Relaxed point defects in In2IrLi (Fm-3m)

Each is one defect in a periodic cell, named by the atoms that it adds and removes. Nearby atoms may have rearranged, and its site needn't be the most stable one. Unless it was free, the lattice is the bulk crystal's, which may come from another functional.

One interstitial H atom (HIn16Ir8Li8), relaxed in r2SCAN+rVV10 with the lattice free:
33
Lattice="-6.4871 0 6.4426 0 6.4871 6.4426 0 6.4871 -6.4426" pbc="T T T"
Li -0.029 6.481 -3.225
In -1.594 4.809 -1.597
H -3.265 6.481 -1.649
In -1.594 8.152 -1.597
Li -0.022 3.237 0.048
Ir -0.03 6.481 -0.014
Li -0.022 9.724 0.048
Li -3.265 6.481 0.156
In -1.65 1.609 1.588
In -4.891 4.855 1.611
In -1.64 4.855 1.611
In -4.891 8.106 1.611
In -1.64 8.106 1.611
In -1.65 11.352 1.588
Li -3.265 3.23 3.217
Ir -0.022 3.237 3.188
Ir -3.265 6.481 3.212
Li -0.014 6.481 3.217
Li -3.265 9.732 3.217
Ir -0.022 9.724 3.188
In -4.937 1.665 4.846
In -4.883 4.863 4.827
In -1.648 4.863 4.827
In -4.883 8.099 4.827
In -1.648 8.099 4.827
In -4.937 11.296 4.846
Ir -3.265 3.229 6.428
Li -3.265 6.481 6.421
Ir -0.014 6.481 6.428
Ir -3.265 9.733 6.428
In -4.881 4.865 8.031
In -4.881 8.096 8.031
Ir -3.265 6.481 9.657
